Relaxed crystal structures

Pb2Cd3O7 (Cmc21), relaxed in r2SCAN:
{"group": "Cmc2_1", "cell": {"a": 19.935, "b": 5.68, "c": 5.812}, "sites": [["Pb", "8b", 0.1031, 0.2497, 0], ["Cd", "4a", 0, 0.2357, 0.4485], ["Cd", "8b", 0.2003, 0.2511, 0.5599], ["O", "4a", 0, 0.3825, 0.0791], ["O", "8b", 0.0733, 0.0664, 0.687], ["O", "8b", 0.1374, 0.4455, 0.2975], ["O", "8b", 0.2029, 0.1195, 0.9273]]}

Pb2CdS3 (P-3m1), relaxed in r2SCAN:
{"group": "P-3m1", "cell": {"a": 4.097, "c": 10.065}, "sites": [["Cd", "1a", 0, 0, 0], ["Pb", "2d", "1/3", "2/3", 0.6765], ["S", "2d", "1/3", "2/3", 0.1444], ["S", "1b", 0, 0, 0.5]]}
